Relaxed point defects in MgB9N (R-3m)

Each is one defect in a periodic cell, named by the atoms that it adds and removes. Nearby atoms may have rearranged, and its site needn't be the most stable one. Unless it was free, the lattice is the bulk crystal's, which may come from another functional.

Co in place of one B atom (B71CoMg8N8, charge +2), loosely relaxed in r2SCAN:
88
Lattice="-5.4778 -3.1626 6.6623 0 6.3252 6.6623 -5.4778 3.1626 -6.6623" pbc="T T T"
B -4.589 2.647 -5.307
B -6.354 2.67 -5.293
B -5.472 4.194 -5.308
B -3.596 2.068 -4.071
B -5.461 5.34 -4.068
B -7.367 2.213 -4.001
Mg -5.244 3.338 -2.793
Co -7.312 1.744 -1.994
N -5.468 3.139 -0.693
B -5.458 1.658 -0.343
B -6.739 3.894 -0.341
B -4.18 3.887 -0.337
B -9.504 0.833 0.333
B -6.942 0.809 0.315
B -4.005 0.808 0.294
B -1.455 0.834 0.312
B -8.225 3.047 0.34
B -2.737 3.049 0.289
B -6.736 5.583 0.321
B -4.188 5.565 0.317
B -5.475 7.801 0.324
N -2.742 1.565 0.607
N -8.214 1.564 0.665
N -5.46 6.318 0.653
B -6.354 -0.554 1.331
B -4.607 -0.557 1.281
B -5.464 0.992 1.324
B -7.304 4.211 1.346
B -3.619 4.209 1.34
B -1.852 4.213 1.345
B -2.735 5.745 1.344
B -9.078 4.246 1.383
B -8.151 5.776 1.4
B -7.338 -1.102 2.583
B -3.662 -1.057 2.556
Mg -2.707 1.861 2.636
B -5.467 2.126 2.588
B -6.33 3.634 2.588
B -4.594 3.633 2.591
B -10.076 3.676 2.614
B -0.864 3.668 2.612
B -2.731 6.884 2.591
Mg -8.177 1.624 2.747
Mg -5.515 6.435 2.728
B -8.164 6.984 2.751
B -3.066 -0.303 3.869
Mg -8.231 4.686 3.924
Mg -2.773 4.784 3.922
B -8.204 -0.587 4.033
Mg -5.635 0.049 3.96
B -6.333 2.63 4.043
B -5.476 4.138 4.016
B -3.592 7.386 4.034
B -4.598 2.644 4.055
B -10.076 2.663 4.05
B -0.856 2.666 4.062
B -8.203 0.547 5.291
B -2.744 0.551 5.315
B -9.093 2.079 5.3
B -7.32 2.076 5.299
B -3.615 2.095 5.325
B -1.834 2.085 5.311
B -5.455 5.224 5.288
B -6.281 6.675 5.342
B -4.558 6.79 5.276
N -5.465 -0.002 6.03
N -8.224 4.718 6.003
N -2.716 4.723 6.005
B -6.752 0.731 6.342
B -8.212 3.238 6.338
B -6.938 5.409 6.346
B -4.001 5.444 6.313
B -9.494 5.478 6.343
B -1.444 5.478 6.344
B -5.472 -1.481 6.353
B -4.192 0.732 6.375
B -2.705 3.258 6.359
B -6.754 2.399 6.976
B -4.173 2.416 7.016
B -5.474 4.594 6.964
N -5.466 3.131 7.324
Mg -5.557 3.104 9.407
B -5.468 1.007 10.726
B -7.336 4.231 10.711
B -3.682 4.315 10.729
B -5.464 2.138 11.975
B -6.358 3.674 11.971
B -4.586 3.688 11.988

Co in place of one B atom (B71CoMg8N8, charge -2), loosely relaxed in r2SCAN:
88
Lattice="-5.4778 -3.1626 6.6623 0 6.3252 6.6623 -5.4778 3.1626 -6.6623" pbc="T T T"
B -6.367 2.658 -5.312
B -4.606 2.696 -5.278
B -5.527 4.222 -5.322
B -7.345 2.093 -4.06
B -5.57 5.37 -4.052
B -3.615 2.165 -4.02
Mg -5.496 3.275 -2.735
B -6.17 5.691 -2.425
N -5.471 3.157 -0.648
B -5.469 1.676 -0.34
B -6.757 3.882 -0.271
B -4.161 3.886 -0.335
B -6.929 0.842 0.315
B -4.023 0.817 0.285
B -1.46 0.817 0.275
B -9.507 0.855 0.339
B -2.723 3.033 0.291
B -8.23 3.065 0.347
B -4.16 5.572 0.307
B -6.753 5.572 0.353
B -5.462 7.814 0.356
N -2.749 1.529 0.573
N -8.218 1.583 0.687
N -5.458 6.32 0.661
B -6.351 -0.508 1.336
B -4.582 -0.51 1.337
B -5.465 1.024 1.331
B -3.615 4.211 1.338
B -9.154 4.259 1.349
B -8.219 5.776 1.346
B -2.71 5.806 1.325
B -7.368 4.228 1.391
Co -1.646 4.152 1.56
B -2.794 6.959 2.545
B -7.344 -1.078 2.589
B -3.598 -1.078 2.599
Mg -2.641 2.006 2.596
B -5.464 2.168 2.583
B -6.396 3.646 2.639
B -10.191 3.726 2.615
B -4.661 3.7 2.556
B -8.223 6.902 2.599
Mg -5.488 6.335 2.733
Mg -8.176 1.537 2.802
B -0.987 3.698 3.121
Mg -5.404 -0.013 3.867
Mg -8.326 4.733 3.917
Mg -2.891 4.862 3.859
B -2.719 -0.576 4.047
B -9.978 2.578 4.005
B -6.329 2.643 4.048
B -4.586 2.667 4.019
B -5.474 4.163 4.04
B -7.339 7.4 4.034
B -3.603 7.411 4.032
B -8.196 -0.572 4.057
B -10.766 4.067 4.239
B -8.176 0.532 5.309
B -2.71 0.537 5.321
B -9.026 2.057 5.282
B -7.286 2.084 5.295
B -3.571 2.087 5.273
B -5.474 5.309 5.288
B -6.362 6.841 5.293
B -4.594 6.835 5.282
B -1.795 2.04 5.367
N -5.451 -0.009 5.951
N -2.719 4.736 5.977
N -8.206 4.758 6.003
B -5.468 -1.487 6.303
B -6.746 0.741 6.314
B -4.18 0.74 6.31
B -8.185 3.259 6.315
B -2.708 3.251 6.321
B -6.924 5.493 6.325
B -4.012 5.485 6.317
B -1.431 5.47 6.327
B -9.478 5.503 6.385
B -4.172 2.441 6.938
B -6.729 2.453 6.938
B -5.454 4.667 6.952
N -5.429 3.206 7.236
Mg -5.77 2.899 9.272
B -7.344 4.233 10.681
B -3.602 4.228 10.704
B -6.336 3.634 11.931
B -5.406 2.111 12.029
B -4.566 3.663 11.974

Co in place of one B atom (B71CoMg8N8, charge -4), loosely relaxed in r2SCAN:
88
Lattice="-5.4778 -3.1626 6.6623 0 6.3252 6.6623 -5.4778 3.1626 -6.6623" pbc="T T T"
B -6.361 2.663 -5.312
B -4.598 2.674 -5.308
B -5.482 4.198 -5.316
B -7.344 2.088 -4.064
B -3.624 2.226 -4
B -5.371 5.258 -3.992
Mg -5.416 3.247 -2.754
B -6.137 5.72 -2.48
N -5.492 3.154 -0.682
B -5.487 1.679 -0.337
B -6.769 3.889 -0.314
B -4.194 3.895 -0.307
B -9.512 0.843 0.314
B -6.938 0.84 0.313
B -4.036 0.829 0.309
B -1.466 0.84 0.304
B -8.227 3.067 0.32
B -6.781 5.576 0.319
B -4.219 5.598 0.282
B -5.485 7.827 0.317
B -2.75 3.078 0.38
N -2.765 1.542 0.624
N -5.519 6.348 0.594
N -8.226 1.582 0.66
B -6.372 -0.506 1.344
B -4.602 -0.505 1.347
B -5.489 1.028 1.341
B -3.783 4.279 1.348
B -8.227 5.76 1.348
B -2.859 5.881 1.336
B -9.115 4.226 1.355
B -7.354 4.221 1.36
Co -1.901 4.273 1.687
B -7.367 -1.072 2.599
B -3.607 -1.079 2.599
Mg -2.546 2.082 2.615
B -5.493 2.165 2.601
B -4.746 3.715 2.566
Mg -5.199 6.176 2.616
B -8.219 6.898 2.597
B -2.841 6.982 2.567
B -9.987 3.591 2.682
B -6.468 3.605 2.665
Mg -8.236 1.566 2.795
B -0.751 3.593 2.834
Mg -5.48 -0.015 3.903
Mg -8.259 4.705 3.9
Mg -2.697 4.753 3.917
B -2.727 -0.576 4.035
B -4.633 2.668 4.031
B -7.335 7.397 4.025
B -8.222 -0.531 4.085
B -9.903 2.52 4.087
B -6.384 2.629 4.084
B -5.509 4.153 4.056
B -3.614 7.439 4.051
B -10.776 4.038 4.175
B -2.733 0.549 5.3
B -9.02 2.04 5.35
B -3.605 2.095 5.275
B -1.813 2.061 5.319
B -5.489 5.31 5.297
B -6.372 6.84 5.295
B -4.606 6.844 5.293
B -8.166 0.529 5.382
B -7.289 2.063 5.367
N -5.461 -0.01 5.979
N -2.737 4.742 6.014
N -8.22 4.763 5.973
B -5.48 -1.482 6.32
B -4.195 0.739 6.323
B -2.735 3.246 6.333
B -8.207 3.268 6.344
B -9.495 5.499 6.342
B -6.938 5.494 6.326
B -4.033 5.496 6.33
B -1.445 5.49 6.337
B -6.753 0.743 6.46
B -6.773 2.428 7.022
B -4.201 2.428 6.965
B -5.471 4.667 6.97
N -5.455 3.209 7.275
Mg -5.785 2.762 9.271
B -7.365 4.247 10.684
B -3.609 4.233 10.696
B -6.362 3.654 11.934
B -5.438 2.119 11.98
B -4.588 3.672 11.956

Co in place of one B atom (B71CoMg8N8, charge -3, atomic moments summing to 0.8 μB), loosely relaxed in r2SCAN:
88
Lattice="-5.4778 -3.1626 6.6623 0 6.3252 6.6623 -5.4778 3.1626 -6.6623" pbc="T T T"
B -6.361 2.66 -5.317
B -4.599 2.684 -5.3
B -5.497 4.208 -5.319
B -7.34 2.092 -4.066
B -3.62 2.199 -4.014
B -5.444 5.295 -4
Mg -5.437 3.256 -2.735
B -6.151 5.695 -2.439
N -5.476 3.159 -0.659
B -5.474 1.68 -0.34
B -6.761 3.883 -0.287
B -4.172 3.896 -0.312
B -9.505 0.85 0.323
B -6.93 0.842 0.311
B -4.024 0.825 0.292
B -1.459 0.83 0.287
B -8.228 3.066 0.335
B -2.725 3.059 0.331
B -6.767 5.574 0.338
B -4.188 5.59 0.297
B -5.471 7.82 0.333
N -2.753 1.539 0.593
N -5.489 6.335 0.631
N -8.218 1.582 0.673
B -6.357 -0.505 1.337
B -4.585 -0.505 1.337
B -5.472 1.028 1.331
B -3.696 4.262 1.349
B -8.224 5.77 1.344
B -2.79 5.85 1.334
B -9.139 4.242 1.352
B -7.365 4.227 1.376
Co -1.757 4.224 1.596
B -2.824 6.982 2.547
B -7.354 -1.069 2.592
B -3.597 -1.078 2.596
Mg -2.582 2.043 2.598
B -5.478 2.17 2.587
B -6.426 3.633 2.647
B -10.102 3.656 2.649
B -4.703 3.714 2.557
B -8.221 6.899 2.596
Mg -5.393 6.289 2.696
Mg -8.218 1.545 2.797
B -0.879 3.619 3.005
Mg -2.803 4.819 3.834
Mg -5.435 -0.005 3.87
Mg -8.294 4.708 3.908
B -2.718 -0.576 4.039
B -4.602 2.67 4.017
B -5.492 4.16 4.046
B -7.332 7.399 4.025
B -3.607 7.426 4.037
B -8.209 -0.548 4.068
B -9.934 2.542 4.065
B -6.351 2.638 4.059
B -10.762 4.042 4.217
B -8.168 0.534 5.34
B -2.717 0.541 5.311
B -1.8 2.045 5.349
B -9.014 2.052 5.323
B -7.284 2.074 5.32
B -3.583 2.091 5.27
B -5.478 5.311 5.29
B -6.363 6.842 5.291
B -4.597 6.842 5.284
N -5.447 -0.011 5.948
N -2.724 4.74 5.974
N -8.209 4.763 5.986
B -5.47 -1.484 6.307
B -4.184 0.74 6.312
B -2.718 3.25 6.32
B -8.19 3.267 6.333
B -6.927 5.496 6.323
B -4.016 5.492 6.315
B -1.435 5.479 6.324
B -6.743 0.743 6.356
B -9.483 5.502 6.36
B -4.183 2.437 6.948
B -6.744 2.449 6.962
B -5.456 4.671 6.958
N -5.437 3.212 7.251
Mg -5.774 2.837 9.275
B -7.353 4.246 10.678
B -3.6 4.23 10.697
B -6.345 3.644 11.928
B -5.418 2.114 12.002
B -4.573 3.667 11.961

Co in place of one B atom (B71CoMg8N8, charge -1, atomic moments summing to 0.8 μB), loosely relaxed in r2SCAN:
88
Lattice="-5.4778 -3.1626 6.6623 0 6.3252 6.6623 -5.4778 3.1626 -6.6623" pbc="T T T"
B -4.587 2.644 -5.302
B -6.372 2.653 -5.303
B -5.463 4.182 -5.301
B -7.423 2.142 -4.055
B -3.606 2.069 -4.041
B -5.469 5.312 -4.041
Mg -5.596 3.019 -2.746
Co -7.438 1.114 -2.317
N -5.456 3.153 -0.658
B -5.414 1.669 -0.324
B -6.752 3.893 -0.327
B -4.18 3.903 -0.319
B -9.491 0.833 0.316
B -6.904 0.829 0.285
B -3.982 0.831 0.341
B -1.444 0.835 0.336
B -8.209 3.061 0.316
B -2.727 3.064 0.328
B -6.754 5.575 0.323
B -4.185 5.58 0.336
B -5.467 7.806 0.327
N -8.195 1.57 0.638
N -2.715 1.585 0.684
N -5.472 6.321 0.672
B -6.356 -0.517 1.329
B -4.608 -0.499 1.316
B -5.466 1.025 1.332
B -8.229 5.776 1.348
B -9.093 4.225 1.358
B -7.324 4.234 1.358
B -3.61 4.229 1.358
B -1.842 4.231 1.357
B -2.725 5.765 1.355
B -3.689 -1.033 2.541
B -7.334 -1.072 2.595
B -5.477 2.148 2.601
B -4.595 3.649 2.603
B -10.076 3.661 2.618
B -6.336 3.669 2.62
B -0.864 3.662 2.617
B -8.323 6.925 2.598
B -2.715 6.9 2.607
Mg -8.235 1.587 2.748
Mg -2.737 1.604 2.758
Mg -5.673 6.418 2.791
Mg -5.447 -0.032 3.918
Mg -2.794 4.782 3.942
Mg -8.189 4.884 3.897
B -2.908 -0.439 3.95
B -4.598 2.636 4.048
B -8.199 -0.582 4.057
B -10.08 2.66 4.067
B -6.335 2.654 4.058
B -0.863 2.655 4.061
B -5.43 4.143 4.057
B -3.56 7.383 4.06
B -8.205 0.553 5.314
B -2.767 0.566 5.299
B -9.094 2.09 5.317
B -7.321 2.087 5.31
B -3.624 2.1 5.324
B -1.852 2.082 5.308
B -5.365 5.225 5.344
B -6.119 6.723 5.32
B -4.454 6.786 5.35
N -5.474 -0.003 6.016
N -8.194 4.737 5.995
N -2.697 4.72 6.031
B -6.754 0.741 6.345
B -2.722 3.243 6.348
B -8.204 3.256 6.339
B -9.484 5.488 6.335
B -6.891 5.452 6.325
B -5.476 -1.485 6.353
B -4.193 0.74 6.351
B -3.965 5.457 6.379
B -1.434 5.478 6.355
B -6.753 2.416 6.984
B -4.188 2.409 6.99
B -5.451 4.623 6.996
N -5.468 3.147 7.334
Mg -5.503 3.146 9.409
B -3.827 4.307 10.608
B -5.473 1.004 10.724
B -7.311 4.25 10.71
B -5.471 2.141 11.977
B -6.375 3.67 11.991
B -4.62 3.691 11.96

Co in place of one B atom (B71CoMg8N8, charge +1, atomic moments summing to 1 μB), loosely relaxed in r2SCAN:
88
Lattice="-5.4778 -3.1626 6.6623 0 6.3252 6.6623 -5.4778 3.1626 -6.6623" pbc="T T T"
B -6.345 2.622 -5.295
B -4.569 2.657 -5.327
B -5.474 4.179 -5.302
B -3.591 2.096 -4.073
B -5.482 5.316 -4.058
B -7.36 2.079 -4.004
Mg -5.522 3.166 -2.736
N -5.451 3.19 -0.651
B -5.403 1.729 -0.304
B -6.746 3.912 -0.316
B -4.171 3.929 -0.323
B -1.451 0.836 0.347
B -9.494 0.861 0.32
B -6.908 0.865 0.338
B -3.973 0.87 0.313
B -8.207 3.076 0.334
B -2.717 3.086 0.318
B -6.75 5.592 0.311
B -4.177 5.602 0.319
B -5.469 7.808 0.313
N -5.465 6.331 0.649
N -8.201 1.591 0.667
N -2.71 1.606 0.675
B -6.326 -0.5 1.344
B -4.546 -0.466 1.301
B -5.436 1.039 1.344
B -3.601 4.257 1.346
B -1.836 4.256 1.342
B -2.715 5.793 1.338
B -9.096 4.24 1.352
B -7.321 4.246 1.353
B -8.215 5.779 1.352
B -7.321 -1.063 2.598
B -3.637 -1.058 2.568
B -5.452 2.17 2.594
B -10.097 3.654 2.584
B -6.325 3.67 2.596
B -4.587 3.676 2.59
B -0.87 3.671 2.605
B -2.714 6.921 2.593
Mg -5.703 6.311 2.725
B -8.314 6.858 2.678
Mg -8.24 1.51 2.751
Mg -2.718 1.619 2.757
Mg -5.523 0.013 3.938
Mg -8.272 4.476 3.853
Mg -2.788 4.783 3.904
B -8.194 -0.564 4.047
B -2.717 -0.598 4.046
B -10.082 2.666 4.043
B -6.33 2.667 4.037
B -4.589 2.656 4.042
B -5.445 4.169 4.041
B -3.598 7.428 4.017
B -0.864 2.655 4.052
Co -7.843 6.932 4.647
B -2.729 0.523 5.324
B -8.2 0.57 5.302
B -9.087 2.109 5.3
B -7.317 2.101 5.289
B -3.608 2.074 5.298
B -1.842 2.075 5.299
B -5.42 5.307 5.296
B -4.503 6.863 5.302
B -6.167 6.859 5.38
N -5.471 0.006 6.019
N -2.715 4.735 5.988
N -8.196 4.772 5.974
B -4.185 0.738 6.347
B -6.746 0.758 6.336
B -8.194 3.275 6.321
B -2.72 3.255 6.326
B -9.492 5.5 6.317
B -6.9 5.493 6.342
B -3.97 5.5 6.325
B -1.443 5.478 6.345
B -5.482 -1.469 6.358
B -6.744 2.44 6.954
B -4.178 2.424 6.97
B -5.44 4.656 6.973
N -5.458 3.179 7.275
Mg -5.641 3.073 9.335
B -3.969 4.366 10.541
B -5.484 1.003 10.714
B -7.344 4.252 10.721
B -4.632 3.705 11.948
B -5.474 2.145 11.963
B -6.393 3.679 11.993

Co in place of one B atom (B71CoMg8N8, atomic moments summing to 1.6 μB), loosely relaxed in r2SCAN:
88
Lattice="-5.4778 -3.1626 6.6623 0 6.3252 6.6623 -5.4778 3.1626 -6.6623" pbc="T T T"
B -6.376 2.66 -5.305
B -4.608 2.682 -5.286
B -5.516 4.213 -5.311
B -7.362 2.095 -4.06
B -3.62 2.105 -4.048
B -5.537 5.333 -4.031
Mg -5.502 3.152 -2.738
B -6.221 5.712 -2.42
N -5.492 3.16 -0.655
B -5.486 1.679 -0.333
B -6.774 3.887 -0.278
B -4.199 3.893 -0.342
B -6.944 0.843 0.313
B -4.035 0.829 0.299
B -1.467 0.828 0.297
B -9.512 0.855 0.336
B -2.768 3.028 0.254
B -8.24 3.063 0.343
B -4.185 5.585 0.305
B -6.769 5.577 0.355
B -5.479 7.816 0.354
N -2.754 1.559 0.602
N -8.228 1.585 0.675
N -5.473 6.322 0.66
B -6.365 -0.509 1.339
B -4.597 -0.507 1.341
B -5.482 1.026 1.337
B -3.636 4.211 1.326
B -2.724 5.8 1.303
B -7.371 4.23 1.383
B -9.153 4.251 1.353
B -8.236 5.775 1.355
Co -1.637 4.159 1.485
B -7.349 -1.091 2.586
B -3.617 -1.073 2.602
B -5.475 2.165 2.588
B -10.159 3.707 2.618
B -6.383 3.658 2.621
B -4.643 3.685 2.572
B -8.236 6.909 2.602
B -2.766 6.913 2.574
Mg -2.704 1.758 2.695
Mg -5.496 6.332 2.736
Mg -8.155 1.536 2.762
B -0.93 3.651 3.044
Mg -5.427 -0.014 3.87
Mg -8.23 4.768 3.914
Mg -2.88 4.817 3.911
B -8.21 -0.592 4.036
B -10.011 2.614 4.014
B -6.336 2.656 4.041
B -4.596 2.669 4.029
B -5.479 4.171 4.04
B -7.354 7.408 4.041
B -3.612 7.397 4.038
B -2.741 -0.568 4.051
B -10.826 4.107 4.227
B -8.218 0.542 5.267
B -2.734 0.544 5.323
B -9.059 2.07 5.287
B -7.315 2.092 5.27
B -3.6 2.094 5.288
B -5.482 5.308 5.295
B -6.373 6.841 5.297
B -4.601 6.837 5.293
B -1.832 2.054 5.372
N -5.472 -0.004 5.969
N -2.734 4.74 5.998
N -8.224 4.765 5.995
B -6.76 0.731 6.232
B -5.481 -1.486 6.319
B -4.195 0.744 6.319
B -8.211 3.277 6.302
B -2.729 3.259 6.339
B -6.938 5.493 6.329
B -4.023 5.489 6.328
B -1.452 5.478 6.343
B -9.494 5.507 6.373
B -6.746 2.481 6.903
B -4.191 2.435 6.952
B -5.473 4.666 6.961
N -5.461 3.191 7.259
Mg -5.574 3.083 9.36
B -7.347 4.225 10.692
B -3.618 4.241 10.714
B -5.44 2.133 12.03
B -6.357 3.65 11.953
B -4.586 3.675 11.979

Co in place of one B atom (B71CoMg8N8, charge +4, atomic moments summing to 1.6 μB), loosely relaxed in r2SCAN:
88
Lattice="-5.4778 -3.1626 6.6623 0 6.3252 6.6623 -5.4778 3.1626 -6.6623" pbc="T T T"
B -6.372 2.669 -5.294
B -4.598 2.668 -5.288
B -5.496 4.205 -5.311
B -7.358 2.091 -4.06
B -3.615 2.066 -4.062
B -5.501 5.301 -4.056
Mg -5.511 3.075 -2.749
N -5.502 3.157 -0.648
B -4.244 3.918 -0.367
B -5.485 1.682 -0.325
B -6.768 3.893 -0.286
B -2.806 2.999 0.196
B -6.937 0.846 0.305
B -4.038 0.839 0.313
B -1.458 0.839 0.31
B -9.502 0.854 0.335
B -8.227 3.06 0.328
B -6.767 5.587 0.337
B -4.233 5.607 0.298
B -5.482 7.818 0.351
N -8.211 1.59 0.607
N -2.746 1.594 0.598
N -5.497 6.338 0.65
B -6.375 -0.51 1.348
B -5.478 1.031 1.35
B -9.127 4.241 1.344
B -3.706 4.267 1.306
B -2.772 5.809 1.292
B -4.601 -0.508 1.37
Co -1.732 4.094 1.431
B -7.345 4.235 1.375
B -8.234 5.77 1.37
B -7.338 -1.093 2.597
B -3.623 -1.076 2.628
B -5.46 2.159 2.594
B -10.077 3.698 2.599
B -6.344 3.68 2.603
B -4.591 3.675 2.608
B -8.231 6.903 2.614
B -2.717 6.88 2.608
Mg -8.121 1.535 2.703
Mg -2.791 1.48 2.737
Mg -5.495 6.335 2.727
B -0.789 3.632 2.927
Mg -5.443 -0.034 3.885
Mg -8.163 4.813 3.922
B -8.208 -0.608 4.034
B -10.057 2.651 3.979
B -6.329 2.666 4.029
B -4.589 2.653 4.037
Mg -2.875 4.832 4.022
B -7.335 7.401 4.037
B -3.603 7.381 4.049
B -2.731 -0.575 4.06
B -5.46 4.173 4.05
B -0.82 2.572 4.191
B -8.259 0.581 5.227
B -7.349 2.117 5.236
B -2.74 0.549 5.312
B -9.109 2.101 5.296
B -3.622 2.09 5.297
B -5.478 5.291 5.311
B -6.363 6.831 5.293
B -4.578 6.832 5.312
B -1.848 2.071 5.363
N -5.485 0.006 6.013
N -8.226 4.767 6.001
N -2.747 4.738 6.091
B -6.741 0.744 6.188
B -5.482 -1.482 6.335
B -4.197 0.748 6.335
B -8.243 3.298 6.303
B -6.942 5.486 6.343
B -2.744 3.263 6.361
B -9.49 5.505 6.376
B -4.025 5.483 6.362
B -1.455 5.488 6.359
B -6.756 2.503 6.88
B -4.202 2.425 6.962
B -5.49 4.655 6.983
N -5.492 3.16 7.256
Mg -5.439 3.226 9.396
B -7.328 4.226 10.707
B -3.606 4.241 10.738
B -5.375 1.013 10.855
B -5.452 2.149 12.031
B -6.36 3.666 11.969
B -4.588 3.684 11.984

Co in place of one B atom (B71CoMg8N8, charge +3, atomic moments summing to 0.9 μB), relaxed in r2SCAN:
88
Lattice="-5.4778 -3.1626 6.6623 0 6.3252 6.6623 -5.4778 3.1626 -6.6623" pbc="T T T"
B -6.375 2.622 -5.315
B -4.613 2.65 -5.292
B -5.53 4.167 -5.277
B -3.608 2.098 -4.053
B -7.341 2.076 -4.048
B -5.497 5.317 -4.042
Mg -5.474 3.183 -2.762
N -5.462 3.143 -0.636
B -5.385 1.69 -0.369
B -6.749 3.881 -0.311
B -4.173 3.901 -0.325
B -9.575 0.839 0.334
B -3.967 0.817 0.307
B -1.46 0.832 0.316
Co -7.104 0.958 0.331
B -8.268 3.124 0.332
B -2.732 3.055 0.32
B -6.757 5.583 0.334
B -4.196 5.576 0.314
B -5.471 7.797 0.327
N -2.726 1.575 0.646
N -5.469 6.317 0.645
N -8.551 1.767 0.825
B -6.304 -0.58 1.346
B -4.543 -0.529 1.341
B -3.625 4.221 1.346
B -5.403 0.988 1.366
B -7.345 4.248 1.377
B -1.855 4.226 1.367
B -9.128 4.28 1.377
B -8.211 5.787 1.351
B -2.744 5.764 1.352
B -7.348 -1.074 2.581
B -3.598 -1.08 2.622
B -5.503 2.135 2.606
B -4.613 3.641 2.574
B -10.101 3.67 2.608
B -6.368 3.651 2.615
B -0.886 3.665 2.631
B -8.221 6.898 2.613
B -2.745 6.904 2.587
Mg -2.694 1.6 2.735
Mg -5.451 6.324 2.715
Mg -8.253 1.599 2.936
Mg -5.475 -0.024 3.939
Mg -8.243 4.74 3.911
Mg -2.75 4.734 3.897
B -4.589 2.647 4.026
B -5.46 4.153 4.017
B -3.586 7.408 4.034
B -8.194 -0.578 4.052
B -2.732 -0.577 4.06
B -6.338 2.647 4.066
B -10.082 2.657 4.053
B -0.862 2.656 4.077
B -7.347 7.389 4.062
B -6.305 6.784 5.245
B -8.202 0.546 5.314
B -2.753 0.552 5.305
B -9.093 2.084 5.306
B -7.32 2.086 5.317
B -3.614 2.102 5.285
B -1.852 2.075 5.313
B -5.419 5.28 5.263
B -4.536 6.801 5.28
N -5.478 -0.004 6.048
N -8.198 4.733 6.017
N -2.711 4.734 5.985
B -5.516 -1.482 6.301
B -4.221 0.771 6.311
B -8.213 3.246 6.349
B -2.725 3.261 6.337
B -6.896 5.387 6.3
B -9.483 5.476 6.345
B -3.985 5.467 6.323
B -1.446 5.472 6.333
B -6.757 0.737 6.366
B -6.764 2.411 6.994
B -4.194 2.429 6.969
B -5.441 4.605 6.974
N -5.469 3.152 7.289
Mg -5.485 3.113 9.402
B -5.465 1.002 10.725
B -7.328 4.237 10.694
B -3.613 4.241 10.724
B -5.453 2.143 11.97
B -6.365 3.655 11.951
B -4.594 3.689 11.97
